Relaxed structures from a DFT study of interstitial H near the interface of amorphous Al2O3 on amorphous SiO2

They can include metastable forms and reference structures, such as a clean host or a free molecule. Learned potentials proposed many of the starting structures, and made any amorphous part.

A periodic cell (Al104HO296Si70, charge -1), relaxed in HSE06:
471
Lattice="11 11 0 -11 11 0 0 0 24.3453" pbc="T T T"
Al 2.364 8.437 0.046
Al 2.493 2.902 0.148
Al -5.646 12.003 0.136
Al 5.346 12 0.132
Al 2.365 19.43 0.062
O 2.862 6.335 0.197
Al 2.495 13.914 0.159
O 2.873 17.344 0.223
Si -3.888 7.415 0.275
Si 7.123 7.424 0.262
O 1.033 1.953 0.379
Si -2.122 5.148 0.427
O -6.832 8.723 0.361
O 4.169 8.712 0.352
O 1.038 12.96 0.377
Si -2.118 16.157 0.42
O -6.931 13.156 0.511
O 4.069 13.16 0.516
O -8.644 10.303 0.608
O 2.366 10.301 0.612
Al -5.021 15.825 0.588
Al 5.982 15.822 0.608
Al -10.151 11.22 0.786
Al 0.86 11.226 0.774
Al -0.495 2.805 0.866
Al -0.493 13.809 0.865
O -3.371 15.36 1.137
O -3.368 4.352 1.158
O -4.946 6.543 1.2
O 6.053 6.551 1.171
Al -1.16 7.757 1.237
O -1.548 12.523 1.205
O 9.449 12.524 1.216
Al -1.156 18.759 1.249
O -2.916 8.305 1.263
O 8.088 8.308 1.264
O -1.452 6.032 1.645
Al -7.185 10.032 1.615
Al 3.828 10.014 1.619
O -1.458 17.036 1.646
O 1.853 8.004 1.689
O -5.866 11.197 1.741
O 5.133 11.194 1.739
O 1.867 19.008 1.714
O 2.63 3.691 1.767
O 2.633 14.691 1.783
Al 2.374 6.324 1.924
Al 2.384 17.329 1.957
O -5.576 15.102 2.071
O 5.427 15.097 2.09
Al -6.838 13.943 2.188
Al 4.162 13.939 2.195
O -0.084 3.548 2.408
O -0.087 14.543 2.412
O -10.392 10.864 2.533
O 0.614 10.868 2.521
O -0.483 8.524 2.601
Al -2.495 12.268 2.589
Al 8.508 12.265 2.603
O -0.481 19.524 2.614
Al 7.408 9.096 2.849
O -3.51 10.839 2.793
O 7.488 10.838 2.796
O 1.19 5.537 2.946
Al -5.569 6.777 2.944
Al 5.42 6.785 2.908
O 5.798 8.468 2.94
Al -3.593 9.097 2.85
Al 1.252 9.194 2.878
O 1.179 16.535 2.939
Al 1.253 20.193 2.901
Al -3.876 4.106 3.016
Al -0.687 5.144 2.999
O -5.195 8.458 2.957
Al -3.88 15.115 2.998
Al -0.691 16.144 2.996
O -3.921 13.275 3.091
O 7.08 13.268 3.11
Al 1.518 3.685 3.197
O 3.676 6.447 3.158
O -7.944 9.895 3.183
O 3.068 9.869 3.189
Al 1.512 14.693 3.209
O 3.684 17.437 3.208
Al -5.078 11.866 3.274
Al 5.92 11.86 3.272
O -6.59 12.99 3.637
O 4.406 12.982 3.642
O -2.246 4.386 3.694
O -2.254 15.393 3.68
O 1.654 2.005 3.902
O -4.641 5.598 3.936
Al 0.317 11.88 3.941
O 1.649 13.004 3.905
O -4.648 16.62 3.9
Al 0.325 0.878 3.954
O -1.403 12.36 3.985
O 9.601 12.355 3.998
O -2.606 8.383 4.089
O 8.389 8.397 4.099
O -0.831 6.261 4.328
Al -0.802 7.99 4.341
O -0.837 17.265 4.324
O 2.769 4.077 4.422
O 2.76 15.076 4.444
Al -0.804 18.991 4.352
O 0.975 8.561 4.514
O 0.974 19.549 4.537
Al -7.148 10.304 4.691
Al 3.858 10.284 4.702
O -5.459 10.828 4.682
O 5.543 10.828 4.688
Al 3.009 5.77 4.751
Al 3.043 16.756 4.813
Al 3.143 13.338 5.001
Al -7.847 13.35 5.005
Al -1.58 2.365 5.445
O -0.122 3.315 5.429
Al -1.858 5.179 5.359
Al -1.593 13.378 5.429
O -0.132 14.328 5.416
Al -1.874 16.191 5.351
O -10.742 10.903 5.483
O 0.244 10.895 5.465
O -7.447 8.802 5.58
O 3.561 8.805 5.637
O -8.012 11.548 5.611
O 2.976 11.529 5.607
Al -4.793 16.955 5.727
O 4.384 5.766 5.784
Al -4.769 5.925 5.769
Al -3.099 8.202 5.803
Al 7.896 8.211 5.815
O 4.415 16.704 5.851
O -2.992 6.375 6.012
Al 1.871 8.336 5.969
O -3.016 17.385 5.978
Al 1.879 19.341 5.996
O -2.616 3.641 6.074
O 1.959 6.593 6.084
O -4.886 7.719 6.114
O -3.024 10.028 6.108
O 7.987 10.038 6.117
O -2.627 14.653 6.055
O 2.015 17.598 6.149
O 6.108 7.74 6.161
O -1.158 8.331 6.181
Al -4.503 11.011 6.242
Al 6.512 11.019 6.232
O -1.16 19.338 6.195
Al -1.313 10.437 6.446
Al 9.703 10.431 6.468
Al 1.584 11.143 6.608
Al -9.396 11.166 6.624
O -4.429 12.662 6.551
O 6.576 12.66 6.587
O -0.684 5.474 6.727
O -1.504 12.238 6.748
O -7.476 13.984 6.684
O 3.522 13.954 6.687
O -0.695 16.494 6.721
Al -6.275 8.494 6.841
O 9.504 12.232 6.769
Al 4.73 8.513 6.916
O -4.941 15.586 6.924
Al -0.005 3.92 7.047
Al -0.019 14.938 7.032
O 6.109 15.573 7.015
Al -3.924 14.175 7.12
Al 4.314 4.601 7.239
Al 7.118 14.152 7.164
O -5.413 9.957 7.252
O 5.61 9.99 7.271
Al 4.354 15.519 7.291
O -9.284 9.531 7.368
O 1.688 9.501 7.362
Al -1.168 6.894 7.628
Al -1.154 17.912 7.647
O 1.28 1.484 7.722
O 1.559 4.253 7.699
O 1.267 12.453 7.714
O 1.552 15.23 7.689
Al 1.84 5.968 7.805
Al 1.867 16.938 7.866
O -0.879 10.478 8.175
O 10.133 10.486 8.204
Al 2.55 2.851 8.291
O 3.542 5.99 8.268
Al -0.501 12.317 8.345
Al 2.521 13.801 8.259
Al -0.467 1.315 8.363
O -0.864 3.109 8.39
O -7.023 8.601 8.442
O -0.865 14.121 8.379
O 3.559 16.809 8.368
O 0.473 6.934 8.485
O -2.222 8.099 8.516
O 4.004 8.774 8.544
O 0.492 17.953 8.484
O -2.218 19.137 8.526
O -2.268 5.673 8.74
O -2.247 16.735 8.73
O -3.659 14.389 8.871
O -6.825 14.759 8.95
Al -8.494 9.38 9.032
Al 2.425 9.366 9.034
Al -5.259 9.469 8.986
Al 5.715 9.608 9.015
O 7.352 14.279 8.965
O 4.277 14.55 8.972
Al -2.074 9.707 9.213
Al 8.946 9.72 9.249
Al -2.03 4.03 9.348
O -3.692 10.348 9.281
O 7.326 10.386 9.346
Al -2.072 15.059 9.287
Al -3.211 6.971 9.423
Al -3.241 18.008 9.403
O -4.763 7.813 9.6
O 6.233 7.912 9.614
O 5.062 11.114 9.738
O -6.016 10.762 9.796
Al -5.188 14.581 9.858
Al 5.825 14.61 9.861
O 1.978 2.711 9.983
Al 3.763 5.363 10.049
O -8.599 10.831 10
O 2.424 10.842 9.978
O 1.941 13.708 9.951
O -0.164 1.048 10.197
O 1.842 5.423 10.195
O -0.174 12.014 10.169
Al 3.723 16.329 10.165
O 1.772 16.432 10.2
Al 0.718 6.82 10.268
O 1.905 8.182 10.319
Al 0.715 17.876 10.268
O 1.94 19.194 10.324
O 5.605 16.241 10.436
O -5.369 16.273 10.366
Al -4.405 11.639 10.492
Al 6.672 11.628 10.547
O -5.284 13.118 10.626
O -1.442 9.819 10.806
Al -9.393 12.215 10.843
Al 1.559 12.215 10.811
O -1.312 4.146 10.91
O 9.54 9.871 10.853
O -2.725 12.137 10.908
O 8.293 12.209 10.948
O -1.471 15.104 10.896
O -3.196 6.716 11.149
O 4.03 6.863 11.097
Al 4.016 10.811 11.117
O 5.927 13.389 11.149
O -3.211 17.722 11.126
O 4.025 17.864 11.145
Al -5.118 6.925 11.231
Al 5.875 6.924 11.209
O -0.655 7.207 11.197
Al -6.938 10.785 11.235
Si -1.367 11.368 11.188
Si 9.664 11.418 11.22
O -0.664 18.201 11.206
Al 1.641 3.934 11.335
Al 1.55 14.925 11.296
Si 2.953 7.954 11.623
O 3.334 15.126 11.716
Si 2.941 18.963 11.663
O 3.389 4.128 11.839
O 3.69 9.304 11.882
O -7.357 9.301 12.024
O 5.802 10.896 11.959
O -5.195 10.969 12.026
O -7.961 11.924 12.126
O 3.071 11.948 12.085
Si -1.941 18.009 12.149
O 0.956 2.367 12.216
Si -1.925 7.059 12.16
O 0.929 13.341 12.181
O -3.44 3.978 12.343
Si -1.854 4.282 12.419
Si -2.005 15.207 12.402
O -3.588 14.874 12.48
O 0.884 4.967 12.564
O 0.894 15.897 12.611
O -0.798 11.57 12.692
O 10.195 11.626 12.73
Si 6.421 13.934 12.655
O 2.04 7.342 12.783
O -4.961 7.745 12.778
O 6.028 7.72 12.778
O 1.976 18.306 12.76
O -1.799 16.677 13.041
O -1.748 5.744 13.075
O -2.407 8.244 13.144
O -2.407 19.191 13.151
Si -0.205 2.014 13.322
Si -0.241 12.973 13.282
Si 3.686 14.988 13.318
O -1.263 3.196 13.423
Si 3.681 4.002 13.447
O -1.311 14.139 13.375
O 5.285 14.817 13.395
Si 6.084 11.205 13.519
Si 1.595 5.971 13.571
Si -4.932 11.268 13.585
O 6.84 12.651 13.551
Si 1.617 16.933 13.57
Si 3.23 12.063 13.716
Si -3.91 8.415 13.788
Si 7.093 8.369 13.784
Si -7.792 12.05 13.752
Si -4.286 14.303 13.832
O -5.761 14.965 13.797
O -4.204 12.68 13.864
O 3.091 13.645 14.025
O -4.116 10 14.141
O 6.896 9.971 14.115
O -7.921 13.623 14.086
O 3.039 16.264 14.079
O 2.936 5.255 14.176
O 4.641 11.454 14.204
O -6.403 11.414 14.251
O -8.917 11.159 14.489
O 2.124 11.174 14.471
O 0.585 6.459 14.718
O 0.136 12.718 14.825
O 0.651 17.385 14.764
O 0.143 1.752 14.871
H -3.615 14.788 15.04
O -3.964 7.706 15.249
O 7.032 7.691 15.254
Si -9.974 11.631 15.609
Si 1.041 11.63 15.582
Si -0.06 6.538 16.172
O 0.234 10.378 16.159
Si -0.031 17.525 16.198
O 0.18 21.398 16.17
O -1.233 5.448 16.432
O -0.692 8.005 16.45
O -0.661 18.998 16.435
O -1.213 16.445 16.456
Si -4.15 7.839 16.834
Si 6.847 7.832 16.84
O -9.2 12.301 16.834
O 1.8 12.341 16.794
O 1.122 6.278 17.232
O -5.623 7.308 17.244
O 5.378 7.288 17.241
Si -0.329 9.347 17.262
O -3.911 9.412 17.29
O 7.07 9.411 17.281
O 1.13 17.298 17.285
Si -0.335 20.341 17.267
O -3.241 6.717 17.566
O -2.862 12.193 17.593
O 8.145 12.172 17.593
O -3.225 17.729 17.575
O 1.683 3.747 17.674
Si -2.186 5.52 17.744
O 1.697 14.765 17.681
Si -2.174 16.53 17.762
O -2.819 4.008 17.938
O -7.803 8.343 17.94
O 3.193 8.327 17.926
O -2.816 15.024 17.958
Si 1.852 2.224 18.127
O 9.414 9.946 18.067
O -1.566 9.994 18.052
Si -3.052 10.591 18.055
Si 7.941 10.573 18.059
Si 1.854 13.234 18.109
Si 1.834 5.251 18.226
O 3.391 5.694 18.258
Si -6.794 7.126 18.303
Si 4.197 7.107 18.289
Si 1.848 16.259 18.261
O 3.404 16.706 18.285
O 0.702 8.983 18.438
O 0.708 20.002 18.439
Si -2.999 13.525 18.576
Si 8.002 13.513 18.568
O -7.714 13.014 18.849
O 3.288 13.008 18.827
O -1.282 6.066 18.983
Si -8.807 9.006 19.006
Si 2.192 8.998 18.991
O -1.27 17.077 19
O 0.74 1.724 19.219
O 2.607 10.517 19.238
O 0.741 12.722 19.193
O -4.482 13.295 19.221
O 6.518 13.281 19.211
O -8.391 10.519 19.281
O -3.742 10.767 19.523
O 7.252 10.754 19.525
O 1.092 5.27 19.677
O 1.098 16.257 19.707
O -1.953 2.428 19.828
O 4.699 7.245 19.842
O -1.951 13.431 19.833
O -6.293 7.264 19.856
Si -7.683 11.801 19.921
Si 3.314 11.792 19.895
Si 6.32 11.944 20.125
Si -4.675 11.954 20.131
O -6.18 11.422 20.219
O 4.814 11.41 20.201
Si -0.349 5.748 20.266
Si -0.344 16.748 20.285
O 2.336 8.13 20.353
O 2.331 19.119 20.357
Si 0.797 1.403 20.82
Si 0.793 12.404 20.796
O -1.278 4.698 21.057
Si -7.342 7.523 21.072
Si 3.657 7.514 21.061
O -1.286 15.701 21.069
Si -1.435 3.13 21.206
O -8.616 12.249 21.193
O 2.379 12.234 21.166
Si -1.427 14.132 21.21
O -0.01 0.105 21.311
O -0.031 11.118 21.288
O -0.036 6.835 21.386
O -0.031 17.833 21.406
O 0.052 2.606 21.587
O -4.363 12.321 21.641
O 6.623 12.311 21.636
O 0.071 13.618 21.565
O 3.355 6.192 21.923
O 3.367 17.203 21.942
O 4.314 8.611 22.049
O -6.697 8.629 22.055
O -1.081 8.984 22.122
O -1.084 19.981 22.135
O -2.466 2.841 22.41
O -2.44 13.828 22.423
Si -0.888 10.519 22.541
Si -0.004 7.872 22.611
Si 10.11 10.517 22.553
Si 0.001 18.875 22.625
O -2.32 11.228 22.736
O 8.683 11.242 22.723
Si -3.288 12.507 22.81
Si 7.702 12.511 22.801
O 1.506 8.354 22.924
O 1.511 19.356 22.936
O 2.487 4.06 23.254
Si 3.415 5.363 23.306
O 2.489 15.074 23.268
Si 3.421 16.374 23.326
Si -5.959 9.153 23.358
Si 5.043 9.15 23.351
O -5.882 10.723 23.377
O 5.1 10.721 23.372
O -4.55 8.366 23.538
O 6.463 8.385 23.531
O -6.052 15.915 23.601
O 4.951 15.918 23.621
O -3.017 6.229 23.901
O -3.003 17.242 23.888
O -0.155 10.524 23.96
O -0.178 21.516 23.982
O -0.532 7.371 24.053
O -0.521 18.375 24.069
O -1.028 4.155 24.234
O -4.125 12.731 24.167
O 6.868 12.727 24.16
O -1.02 15.163 24.235
